Relaxed structures: amorphous SiO2/HfO2 with an oxide layer of 50% Bi and 50% Ta

Each slab has the added oxide between SiO2 below and HfO2 above. Learned potentials melted, quenched and relaxed it. DFT then relaxed only its middle, for up to 12 steps.

A slab (Bi4Hf24O112Si24Ta4), relaxed in r2SCAN:
168
Lattice="10.5 0 0 0 10.5 0 0 0 30" pbc="T T F"
O 6.755 5.609 5.477
O 3.919 6.022 5.467
O 9.316 6.219 5.484
O 10.026 8.776 5.483
O 1.366 6.71 5.65
O 8.464 3.611 5.651
O 8.96 0.891 5.866
Si 8.218 5.173 6.05
Si 10.4 7.28 6.051
O 2.693 2.35 6.164
O 5.055 3.831 6.218
Si 5.292 5.45 6.15
O 0.951 0.298 6.331
Si 9.948 10.167 6.334
Si 2.692 6.386 6.501
Si 8.991 2.382 6.57
Si 4.161 2.634 6.836
O 0.071 2.704 6.843
O 4.995 1.237 6.858
Si 1.38 1.749 6.929
O 3.12 7.67 7.395
O 5.401 6.365 7.517
O 5.299 9.043 7.47
O 2.547 5.173 7.595
O 8.339 5.241 7.669
O 10.437 7.407 7.682
O 9.418 9.768 7.832
O 8.08 2.36 7.924
Si 5.199 0.071 7.984
Si 4.609 7.704 8.053
O 3.86 3.095 8.358
O 1.715 1.569 8.493
O 6.625 0.3 8.692
Si 9.597 8.398 8.682
Si 3.162 4.442 8.922
O 3.906 0.121 8.963
O 8.208 7.57 8.951
Si 8.342 5.941 9.11
Si 7.49 1.571 9.234
Si 2.607 0.79 9.626
O 4.434 7.921 9.663
O 4.429 5.036 9.758
O 6.954 5.561 9.787
O 1.918 4.26 9.919
O 6.372 2.442 10.092
O 9.572 5.592 10.069
O 10.105 8.828 10.129
O 8.655 1.24 10.306
O 1.771 10.137 10.458
O 3.219 1.758 10.747
Si 5.708 5.318 10.71
O 2.515 6.598 10.883
Si 3.888 7.422 11.111
Si 0.419 9.664 11.238
Si 2.046 5.092 11.307
O 9.287 3.443 11.446
Si 9.645 5.008 11.592
O 5.181 6.547 11.642
Si 6.282 2.698 11.695
O 10.303 0.554 11.942
Si 9.076 1.844 11.86
O 6.281 4.321 11.856
O 0.663 5.15 12.09
O 3.131 4.375 12.221
Si 3.658 1.51 12.287
O 7.473 1.902 12.445
O 3.555 8.248 12.445
O 4.945 2.449 12.548
O 0.413 8.649 12.519
O 4.346 0.081 12.651
O 8.82 5.917 12.665
O 2.377 1.777 13.158
O 9.625 2.082 13.522
Bi 9.118 7.915 13.465
Si 3.805 9.393 13.604
Bi 4.128 5.191 13.82
Hf 0.807 0.963 14.06
O 2.37 9.81 14.267
O 2.127 5.67 14.568
Bi 8.321 3.407 14.692
O 4.808 8.79 14.733
O 1.062 2.556 15.238
O 10.29 10.198 15.177
O 10.108 7.517 15.304
O 3.594 3.897 15.563
O 9.947 4.604 15.644
Bi 1.724 7.821 15.58
Ta 1.416 4.267 15.809
O 4.98 6.266 15.944
O 7.623 6.645 16.04
O 7.584 9.324 15.994
O 6.282 3.746 16.214
Hf 6.099 8.05 16.199
O 8.319 2.242 16.413
Hf 9.371 9.475 16.769
Ta 4.725 4.708 16.898
Hf 9.194 6.029 17.002
O 1.074 6.139 17.005
O 1.138 9.123 17.368
O 2.011 3.664 17.458
Ta 7.219 2.852 17.839
O 9.232 0.317 18.109
O 8.226 4.626 18.08
O 9.387 7.754 18.126
O 5.486 8.168 18.056
O 3.743 5.609 18.308
O 6.121 1.399 18.36
O 5.675 4.05 18.502
O 1.08 1.02 18.933
O 0.142 4.621 18.857
Hf 1.687 6.074 19.023
Ta 1.757 9.728 19.03
O 3.533 10.245 19.174
Hf 1.594 2.954 19.268
O 2.616 7.89 19.448
O 3.479 2.442 19.613
O 8.298 2.557 19.554
Hf 4.658 8.1 19.852
Hf 9.459 0.798 19.999
Hf 4.963 1.086 19.971
Hf 4.471 4.428 20.137
Hf 9.14 4.407 20.113
O 2.434 4.649 20.163
Hf 9.2 7.866 20.24
O 8.225 6.178 20.334
O 8.394 9.698 20.387
O 0.391 6.582 20.525
O 0.476 9.577 20.473
O 5.258 6.297 20.555
O 5.564 9.716 20.625
O 0.118 2.743 20.659
O 5.691 2.833 20.727
O 4.349 1.004 22.271
O 9.6 1.009 22.269
O 4.353 4.505 22.272
O 9.603 4.51 22.271
O 4.355 8.01 22.274
O 9.607 8.002 22.272
O 1.625 1.004 22.465
O 6.874 1.005 22.468
O 1.628 4.505 22.467
O 6.878 4.506 22.466
O 1.633 8.004 22.466
O 6.88 8.003 22.468
Hf 0.51 2.755 22.753
Hf 5.76 2.755 22.755
Hf 0.512 6.255 22.756
Hf 5.764 6.254 22.756
Hf 0.513 9.752 22.752
Hf 5.761 9.753 22.756
Hf 3.096 1.003 23.854
Hf 8.345 1.005 23.853
Hf 3.096 4.502 23.856
Hf 8.348 4.505 23.855
Hf 3.099 8.003 23.857
Hf 8.35 8.003 23.856
O 4.387 2.754 24.224
O 9.637 2.757 24.221
O 4.39 6.252 24.225
O 9.641 6.254 24.227
O 4.39 9.755 24.229
O 9.639 9.757 24.22
O 1.947 2.752 24.282
O 7.197 2.756 24.283
O 1.949 6.255 24.285
O 7.2 6.254 24.285
O 1.948 9.752 24.281
O 7.199 9.753 24.282

A slab (Bi4Hf24O112Si24Ta4), relaxed in r2SCAN:
168
Lattice="10.5 0 0 0 10.5 0 0 0 30" pbc="T T F"
O 9.346 1.275 5.439
O 10.116 6.56 5.424
O 10.09 9.16 5.355
O 9.196 4.045 5.57
O 2.081 8.043 5.664
Si 0.441 7.893 5.936
O 7.469 5.895 6.105
Si 9.2 10.285 6.131
Si 9.087 5.543 6.216
O 7.614 9.796 6.227
O 4.703 9.292 6.255
O 5.853 1.203 6.421
Si 9.341 2.633 6.36
O 4.55 5.86 6.411
Si 3.198 8.731 6.736
Si 6.062 10.117 6.766
O 5.995 3.833 6.882
Si 6.083 5.442 6.878
O 8.076 2.392 7.339
O 0.166 2.857 7.262
O 2.293 9.936 7.331
Si 6.465 2.39 7.364
O 10.027 10.475 7.536
Si 3.392 6.002 7.612
O 0.282 7.858 7.578
O 1.754 5.787 7.679
O 9.614 5.577 7.792
O 3.493 7.612 7.889
Si 1.002 10.329 8.23
O 6.267 6.156 8.321
Si 0.398 6.431 8.388
O 6.15 9.936 8.383
O 3.85 4.76 8.582
O 1.461 1.271 8.812
Si 0.568 2.601 8.804
O 6.029 2.026 8.882
O 1.47 3.825 9.368
O 1.142 9.383 9.54
Si 5.988 0.519 9.572
O 9.788 2.588 9.802
Si 2.981 4.135 9.808
Si 6.474 6.473 9.904
O 0.331 6.846 9.939
O 7.119 7.951 10.014
O 4.55 0.355 10.336
O 3.643 2.808 10.364
Si 0.381 8.406 10.529
O 7.207 0.03 10.553
O 9.395 8.996 10.644
O 7.437 5.448 10.703
O 5.045 6.572 10.691
Si 7.81 9.078 10.919
O 2.885 5.19 11.05
Si 4.26 1.646 11.301
Si 9.755 2.755 11.429
O 5.787 2.075 11.628
Si 4.062 6.009 11.832
O 0.58 1.998 11.999
O 8.41 2.071 11.954
O 9.844 4.267 12.022
O 1.068 8.278 11.96
Bi 8.706 6.016 12.288
O 7.686 8.695 12.503
O 3.372 1.5 12.625
Si 6.995 1.912 12.684
O 3.356 7.153 12.71
O 4.818 4.952 12.814
Bi 1.951 3.047 13.093
Si 2.124 8.129 13.184
O 6.996 0.522 13.483
O 2.707 9.549 13.613
O 6.73 3.176 13.65
Si 6.039 4.606 13.841
O 7.204 5.715 13.786
O 9.71 0.285 14.247
Ta 8.257 9.627 14.15
O 1.329 7.396 14.385
O 9.292 8.022 14.663
O 0.897 2.858 14.96
Bi 4.222 10.036 14.958
O 5.339 4.454 15.33
O 4.068 1.647 15.41
Si 0.076 7.345 15.429
O 10.29 5.736 15.65
Ta 9.888 1.642 15.739
O 8.111 1.923 15.744
O 7.274 9.633 15.725
O 3.019 9.2 16.423
Ta 4.706 3.065 16.462
Hf 1.145 4.505 16.615
Bi 7.935 5.505 16.835
O 2.32 6.22 16.884
O 0.346 8.017 16.876
O 2.823 3.375 16.953
O 9.745 0.421 17.074
O 10.143 3.131 17.093
O 6.585 7.057 17.129
O 6.085 2.039 17.233
Hf 7.499 0.434 17.275
Ta 2.449 7.938 17.732
O 4.838 3.952 18.273
O 9.043 6.436 18.327
O 5.838 10.193 18.384
O 4.118 7.939 18.618
O 7.955 4.157 18.68
O 1.054 4.412 18.667
Hf 6.157 8.103 18.713
O 8.253 9.317 18.68
O 1.247 9.415 18.71
O 8.128 1.644 18.838
Hf 10.046 8.091 18.991
Hf 9.979 2.788 19.15
Hf 2.97 3.283 19.105
O 1.456 1.89 19.256
Hf 6.352 2.878 19.34
O 1.47 7.072 19.281
O 4.283 1.888 19.631
O 6.742 6.809 20.025
Hf 1.169 0.122 20.292
Hf 4.884 0.104 20.343
Hf 8.126 5.539 20.308
Hf 8.177 0.142 20.381
Hf 1.001 5.549 20.425
O 9.896 1.316 20.51
O 9.831 6.737 20.615
O 6.512 1.358 20.692
O 9.941 4.114 20.698
O 2.715 4.319 20.735
O 9.988 9.358 20.721
O 6.65 4.104 20.835
O 6.454 9.325 20.782
O 3.014 9.883 20.774
O 1.209 0.105 22.468
O 4.721 0.1 22.473
O 8.221 0.104 22.47
O 4.72 5.349 22.467
O 1.204 5.352 22.466
O 8.208 5.355 22.468
O 1.21 2.829 22.659
O 4.713 2.823 22.657
O 8.21 2.828 22.661
O 1.215 8.079 22.655
O 4.718 8.076 22.66
O 8.216 8.077 22.666
Hf 2.961 3.942 22.947
Hf 9.959 3.947 22.95
Hf 6.461 3.946 22.951
Hf 2.966 9.195 22.952
Hf 6.468 9.195 22.955
Hf 9.966 9.199 22.952
Hf 1.212 6.612 24.046
Hf 4.715 6.609 24.049
Hf 1.21 1.362 24.051
Hf 4.713 1.361 24.052
Hf 8.213 1.361 24.052
Hf 8.214 6.609 24.053
O 2.963 0.07 24.419
O 6.469 0.071 24.424
O 9.966 0.071 24.426
O 2.962 5.319 24.411
O 6.463 5.32 24.425
O 9.959 5.321 24.421
O 2.962 2.511 24.477
O 6.459 2.512 24.481
O 9.96 2.513 24.479
O 2.963 7.759 24.477
O 6.463 7.761 24.482
O 9.968 7.762 24.479

A slab (Bi4Hf24O112Si24Ta4), relaxed in r2SCAN:
168
Lattice="10.5 0 0 0 10.5 0 0 0 29" pbc="T T F"
O 8.869 8.301 5.055
O 10.175 5.834 5.177
O 0.759 0.532 5.313
O 6.502 7.397 5.303
O 6.655 10.052 5.306
O 6.299 2.237 5.442
O 0.396 3.266 5.358
O 8.28 4 5.457
O 0.887 8.255 5.617
Si 10.03 7.358 5.743
Si 7.415 8.677 5.7
Si 9.808 4.388 5.851
O 5.803 4.938 5.855
Si 6.811 3.659 6.048
Si 0.844 1.93 6.163
Si 6.358 0.833 6.287
Si 0.954 9.727 6.299
Si 6.037 6.415 6.498
O 2.39 1.992 6.726
O 4.859 0.7 7.003
O 2.43 9.941 6.967
O 4.779 7.23 7.14
O 7.738 0.859 7.185
O 9.678 7.114 7.306
O 7.6 8.695 7.342
O 10.159 9.803 7.321
Si 3.263 0.778 7.437
O 10.222 1.77 7.363
O 9.866 4.404 7.466
O 6.827 3.411 7.645
O 7.197 6.24 7.657
Si 9.21 0.554 7.832
Si 8.287 7.394 8.075
O 2.878 5.903 8.207
O 4.265 3.652 8.464
Si 3.914 7.117 8.483
Si 5.859 3.302 8.929
O 3.113 8.434 8.939
Si 10.494 4.402 9.013
O 3.244 0.649 9.052
O 1.574 3.898 9.069
Si 3.052 4.554 9.1
O 8.793 0.575 9.398
O 6.264 1.843 9.585
O 4.994 6.797 9.65
O 8.33 7.522 9.635
O 10.419 5.892 9.662
Si 3.252 9.729 9.886
O 9.78 3.457 10.139
O 6.175 4.412 10.062
Si 7.527 1.052 10.332
Si 9.637 7.076 10.474
O 0.048 8.4 10.511
O 3.654 4.897 10.615
Si 5.213 5.582 10.693
O 4.596 9.611 10.722
O 2.062 9.899 10.944
O 6.976 10.277 11.147
O 8.113 2.021 11.471
Si 9.365 3.01 11.67
Si 0.941 9.001 11.713
Bi 3.401 2.115 11.946
O 9.105 6.656 11.902
Si 5.561 10.094 11.922
O 5.946 6.088 12.015
O 0.075 2.217 12.459
O 5.049 1.005 12.563
O 1.527 7.79 12.572
O 0.15 10.095 12.606
O 8.88 4.157 12.672
Hf 7.685 5.772 13.109
O 5.593 8.998 13.095
O 3.874 3.683 13.212
Si 0.656 0.949 13.329
O 2.263 1.148 13.399
Bi 0.794 6.051 13.518
O 6.493 4.296 13.914
O 9.355 6.288 14.388
Ta 4.63 4.424 14.749
O 7.045 6.943 14.788
Hf 5.317 8.059 14.777
O 0.176 0.794 14.879
O 4.34 6.262 14.914
Bi 7.582 2.829 15.194
O 1.389 6.872 15.237
O 3.402 8.843 15.51
O 3.147 3.95 15.819
Bi 4.071 0.357 16.005
O 5.721 3.492 16.092
O 8.319 4.515 16.085
O 5.906 9.39 16.104
Ta 8.597 6.635 16.174
Si 0.439 1.415 16.353
O 9.857 2.615 16.415
O 9.428 8.26 16.449
O 1.955 1.89 16.629
Hf 2.412 7.422 16.765
O 9.793 5.723 17.512
O 7.231 7.141 17.519
O 0.202 0.425 17.648
O 7.543 2.272 17.606
O 1.972 5.57 17.559
O 4.239 2.218 17.722
Ta 2.593 3.634 17.66
Ta 9.232 3.752 17.93
O 4.198 7.459 17.868
O 4.213 10.145 17.955
O 4.197 4.659 18.19
O 1.1 7.993 18.203
Hf 5.906 8.878 18.212
O 7.778 9.857 18.174
Hf 5.882 3.512 18.266
Hf 9.741 9.117 18.284
O 0.701 3.566 18.374
O 7.576 4.638 18.414
Hf 0.591 6.158 19.218
Hf 7.677 1.027 19.381
O 9.294 2.383 19.393
O 2.558 2.538 19.45
Hf 4.08 1.053 19.45
Hf 4.287 6.23 19.485
Hf 7.685 6.352 19.479
O 9.362 7.569 19.483
Hf 0.76 1.5 19.552
O 5.944 2.201 19.713
O 5.995 7.542 19.729
O 2.282 0.076 19.921
O 9.488 5.039 19.915
O 5.879 10.246 19.863
O 9.571 10.434 19.925
O 5.864 5.029 19.964
O 2.401 5.537 20.01
O 0.658 1.077 21.574
O 4.162 1.072 21.574
O 7.667 1.076 21.578
O 0.662 6.328 21.586
O 4.164 6.323 21.583
O 7.67 6.325 21.582
O 0.665 3.8 21.782
O 4.162 3.796 21.772
O 7.667 3.799 21.777
O 0.666 9.047 21.774
O 4.167 9.046 21.768
O 7.67 9.048 21.772
Hf 2.415 4.914 22.07
Hf 5.915 4.914 22.063
Hf 9.416 4.917 22.07
Hf 2.417 10.163 22.054
Hf 5.918 10.163 22.057
Hf 9.418 10.167 22.06
Hf 0.664 2.325 23.164
Hf 4.163 2.325 23.159
Hf 7.664 2.328 23.164
Hf 0.667 7.581 23.169
Hf 4.168 7.579 23.164
Hf 7.669 7.579 23.165
O 2.412 1.032 23.525
O 5.914 1.032 23.53
O 9.414 1.034 23.535
O 2.417 6.286 23.54
O 5.92 6.283 23.535
O 9.416 6.287 23.544
O 2.416 3.474 23.597
O 5.911 3.474 23.587
O 9.414 3.476 23.596
O 2.42 8.728 23.587
O 5.918 8.726 23.585
O 9.418 8.73 23.592

A slab (Bi4Hf24O112Si24Ta4), relaxed in r2SCAN:
168
Lattice="10.5 0 0 0 10.5 0 0 0 30" pbc="T T F"
O 4.819 0.511 5.432
O 2.461 5.691 5.596
O 5.513 8.206 5.584
O 7.657 6.452 5.737
O 1.726 8.403 5.699
O 7.354 10.024 5.7
O 10.147 10.12 5.672
O 2.208 0.648 5.76
O 3.628 3.132 5.786
O 5.112 5.533 5.773
O 10.402 6.494 5.966
Si 5.764 9.775 6.027
Si 3.611 1.467 6.109
Si 3.704 4.766 6.199
Si 6.106 6.777 6.176
Si 1.471 6.856 6.234
Si 1.202 9.896 6.179
Si 8.765 9.824 6.517
Si 8.962 6.721 6.708
O 8.879 8.307 7.113
O 5.441 9.821 7.634
O 8.666 0.412 7.706
O 3.866 1.414 7.709
O 3.632 4.993 7.819
O 1.766 6.825 7.843
O 6.324 6.992 7.781
O 1.096 9.805 7.783
O 8.414 3.063 7.854
O 8.94 5.704 7.987
Si 5.03 0.634 8.526
Si 7.987 1.631 8.503
O 6.371 1.542 8.576
Si 3.048 6.274 8.664
Si 8.961 4.293 8.784
O 4.09 7.516 8.862
O 0.04 3.918 9.145
Si 5.667 7.329 9.176
Si 0.842 9.642 9.365
O 6.582 8.463 9.793
O 0.601 0.671 9.89
O 10.011 8.845 9.945
O 4.618 0.217 10.018
O 8.531 1.571 10.021
O 5.657 5.921 9.982
O 7.885 4.39 10.055
O 2.588 5.815 10.093
O 2.051 8.966 10.229
O 2.444 3.204 10.494
Si 0.861 3.689 10.602
Si 9.886 1.211 10.808
Si 6.498 4.865 10.825
O 5.365 3.637 11.073
Bi 6.296 9.974 11.206
O 10.492 2.57 11.465
Si 3.779 3.36 11.51
O 0.868 4.987 11.639
Si 9.675 8.952 11.556
Si 2.34 5.731 11.666
O 9.393 0.059 11.848
Si 2.076 8.71 11.84
O 8.457 8.022 12.009
O 6.994 5.711 12.151
O 2.542 7.209 12.279
O 5.805 8.199 12.338
O 3.705 1.994 12.398
O 3.402 4.717 12.36
O 0.54 8.693 12.385
O 3.008 9.844 12.528
Si 7.097 7.285 12.63
Si 3.038 0.798 13.288
O 6.776 0.27 13.457
O 1.585 0.947 13.963
O 7.351 7.256 14.242
O 4.144 0.685 14.523
O 6.288 2.992 14.457
Bi 10.306 2.431 14.615
Ta 5.982 1.155 14.804
O 1.838 3.474 14.909
O 8.459 1.248 15.452
O 8.844 3.901 15.743
O 6.571 5.471 16.016
O 7.374 9.421 15.96
O 10.068 9.601 16.038
Ta 7.093 3.716 16.114
Ta 7.019 7.45 16.053
Bi 2.725 6.53 16.189
Bi 1.81 10.349 16.217
Si 8.649 10.375 16.274
O 0.566 1.762 16.538
O 5.268 7.973 16.524
Ta 2.374 3.31 16.642
O 6.132 1.68 16.745
O 3.906 4.437 16.808
O 1.442 8.062 16.768
O 3.277 1.66 16.985
O 1.299 5.055 16.986
O 8.66 7.312 17.07
O 8.811 0.08 17.942
Hf 10.188 8.386 17.881
O 6.777 3.797 18.081
O 3.558 6.697 18.18
O 3.648 9.91 18.161
Hf 4.869 1.144 18.372
O 0.945 10.175 18.353
O 1.45 3.075 18.496
O 9.315 3.151 18.464
O 6.296 6.677 18.489
O 6.177 10.019 18.472
Hf 4.993 4.974 18.627
Hf 4.984 8.369 18.631
Hf 10.362 1.456 18.732
Hf 0.059 4.779 18.663
O 0.503 6.74 18.766
O 4.444 3.067 18.926
O 8.801 8.448 19.565
Hf 7.714 3.227 19.834
O 8.849 5.165 19.793
Hf 7.639 10.226 19.84
Hf 2.259 6.739 19.939
Hf 2.386 10.03 19.905
Hf 7.665 6.779 19.962
O 3.595 1.153 20.096
O 8.893 1.349 20.142
O 6.38 1.516 20.105
Hf 2.765 3.06 20.067
O 3.561 5.039 20.076
O 3.594 8.316 20.146
O 1.096 1.394 20.37
O 1.094 4.814 20.372
O 6.333 4.861 20.383
O 6.327 8.423 20.41
O 1.102 8.467 20.441
O 2.225 3.159 22.02
O 7.478 3.16 22.038
O 2.221 6.658 22.02
O 7.473 6.663 22.038
O 2.227 10.172 22.021
O 7.482 10.169 22.039
O 4.952 3.162 22.23
O 10.196 3.159 22.225
O 4.948 6.663 22.224
O 10.193 6.658 22.221
O 4.953 10.164 22.23
O 10.199 10.161 22.226
Hf 0.813 1.411 22.507
Hf 6.067 1.413 22.524
Hf 0.809 4.909 22.504
Hf 6.063 4.912 22.52
Hf 0.808 8.41 22.503
Hf 6.063 8.412 22.521
Hf 3.473 3.161 23.611
Hf 8.73 3.157 23.621
Hf 3.471 6.661 23.609
Hf 8.727 6.657 23.62
Hf 3.475 10.164 23.609
Hf 8.732 10.159 23.621
O 2.182 1.416 23.982
O 4.622 1.411 24.043
O 7.436 1.412 24
O 9.879 1.409 24.041
O 2.178 4.913 23.977
O 4.618 4.914 24.038
O 7.432 4.911 23.994
O 9.875 4.908 24.039
O 2.179 8.413 23.972
O 4.618 8.412 24.04
O 7.433 8.412 23.994
O 9.875 8.406 24.036

A slab (Bi4Hf24O112Si24Ta4), relaxed in r2SCAN:
168
Lattice="10.5 0 0 0 10.5 0 0 0 30" pbc="T T F"
O 3.032 5.545 5.488
O 1.016 7.548 5.522
O 3.666 2.724 5.565
O 10.329 9.98 5.713
O 8.821 7.913 5.789
O 4.324 0.111 5.949
O 6.169 8.656 5.913
O 1.853 0.997 6.096
O 9.912 2.078 6.209
O 6.963 6.157 6.153
Si 2.386 6.914 6.17
O 3.54 8.05 6.15
Si 10.304 8.427 6.191
Si 3.625 4.202 6.254
Si 3.38 1.358 6.416
Si 0.332 0.782 6.532
Si 7.364 7.682 6.457
Si 4.714 9.126 6.494
O 7.902 3.769 6.641
O 5.187 4.408 6.622
O 10.488 4.592 6.933
Si 6.7 4.818 6.999
Si 9.413 3.357 7.077
O 2.556 3.998 7.478
O 1.871 6.428 7.654
O 10.494 8.426 7.821
Si 1.29 4.928 7.889
O 3.558 1.579 8.023
O 0.295 0.471 8.135
O 7.48 7.823 8.056
O 4.841 9.188 8.095
O 9.469 2.91 8.637
O 6.757 5.049 8.61
Si 10.331 9.633 8.911
O 4.723 3.605 9.237
Si 3.962 2.18 9.448
O 0.821 4.671 9.386
Si 7.598 8.662 9.437
O 6.762 10.033 9.41
Si 5.17 9.933 9.498
O 9.003 9.361 9.72
Si 5.76 4.668 9.839
Si 10.079 3.768 9.94
O 4.76 0.892 10.028
O 5.044 6.083 10.143
O 0.956 9.368 10.07
O 2.741 2.316 10.473
O 7.086 7.687 10.646
O 4.75 8.797 10.563
O 9.211 4.826 10.84
Si 5.5 7.405 10.949
O 0.255 2.76 11.004
O 6.357 3.94 11.149
O 10.265 7.217 11.157
Si 0.959 8.335 11.311
O 2.45 7.706 11.445
Si 1.771 2.917 11.587
O 2.299 4.444 11.869
Si 9.628 5.958 11.969
O 4.963 7.149 12.447
Si 6.239 3.168 12.594
O 6.419 1.561 12.661
O 0.67 9.079 12.721
Si 3.467 7.754 12.751
O 1.732 2.14 13.014
O 0.298 5.502 13.019
O 8.415 6.194 13.039
Si 1.89 5.297 13.192
O 4.896 3.583 13.398
O 7.61 3.688 13.366
O 3.646 9.196 13.393
O 2.698 6.616 13.66
Bi 4.897 0.361 14.04
Si 1.601 2.743 14.537
O 2.144 4.327 14.468
Bi 8.203 1.437 14.561
Ta 7.947 5.112 14.605
Ta 0.536 9.339 14.593
O 6.901 9.985 14.573
O 10.115 0.383 14.763
O 0.088 3.034 15.005
O 6.314 5.543 15.236
O 9.957 8.106 15.369
O 2.735 2.06 15.454
Bi 4.392 3.835 15.475
O 2.029 9.363 15.669
O 8.049 3.412 15.854
O 5.618 2.213 15.984
O 9.25 5.618 15.954
O 7.386 7.704 16.12
O 4.976 9.959 16.12
O 4.111 6.497 16.523
Ta 6.844 9.525 16.514
O 7.643 0.802 16.686
Hf 9.901 3.744 16.803
Hf 5.933 6.492 17.19
Hf 9.268 7.403 17.19
Bi 3.134 10.371 17.214
O 10.315 1.805 17.267
Hf 6.782 2.524 17.639
Hf 2.398 6.435 17.6
O 6.005 4.503 17.733
O 0.731 4.885 17.791
O 0.594 7.619 17.899
O 5.87 8.495 17.9
O 8.477 9.188 17.987
O 3.119 8.308 18.212
O 3.203 4.754 18.317
O 8.511 3.487 18.383
O 8.236 6.319 18.608
O 1.27 10.148 18.698
Ta 0.415 1.282 18.903
O 5.052 2.505 18.954
O 4.436 10.407 19.172
O 7.071 1.009 19.268
O 1.671 2.516 19.284
O 5.236 6.46 19.281
Hf 4.809 4.485 19.571
Hf 4.778 8.387 19.643
O 1.952 6.465 19.688
Hf 1.339 8.382 19.747
Hf 1.538 4.49 19.815
Hf 8.348 4.805 19.892
Hf 8.361 9.938 19.9
O 9.529 1.056 20.076
Hf 5.396 1.069 20.279
O 6.649 3.956 20.509
O 10.129 4.152 20.482
O 9.997 8.808 20.485
O 6.519 9.219 20.526
O 3.084 8.805 20.646
O 3.249 3.867 20.656
O 1.358 5.144 22.174
O 4.868 5.144 22.17
O 8.364 5.143 22.174
O 1.362 10.397 22.174
O 4.869 10.399 22.169
O 8.372 10.393 22.178
O 1.362 2.619 22.363
O 4.865 2.622 22.363
O 8.363 2.615 22.363
O 1.367 7.872 22.365
O 4.87 7.874 22.354
O 8.373 7.869 22.365
Hf 3.113 3.74 22.656
Hf 6.616 3.74 22.657
Hf 10.112 3.739 22.656
Hf 3.119 8.991 22.652
Hf 6.623 8.991 22.652
Hf 10.119 8.992 22.663
Hf 4.866 6.409 23.747
Hf 1.365 1.155 23.755
Hf 4.867 1.156 23.752
Hf 8.365 1.155 23.758
Hf 1.363 6.406 23.754
Hf 8.366 6.404 23.756
O 3.114 5.119 24.12
O 6.617 5.118 24.126
O 10.114 5.115 24.126
O 3.121 10.367 24.119
O 6.617 10.368 24.121
O 10.12 10.366 24.135
O 3.114 2.308 24.183
O 6.614 2.309 24.187
O 10.113 2.307 24.183
O 3.12 7.558 24.177
O 6.614 7.559 24.177
O 10.116 7.556 24.19
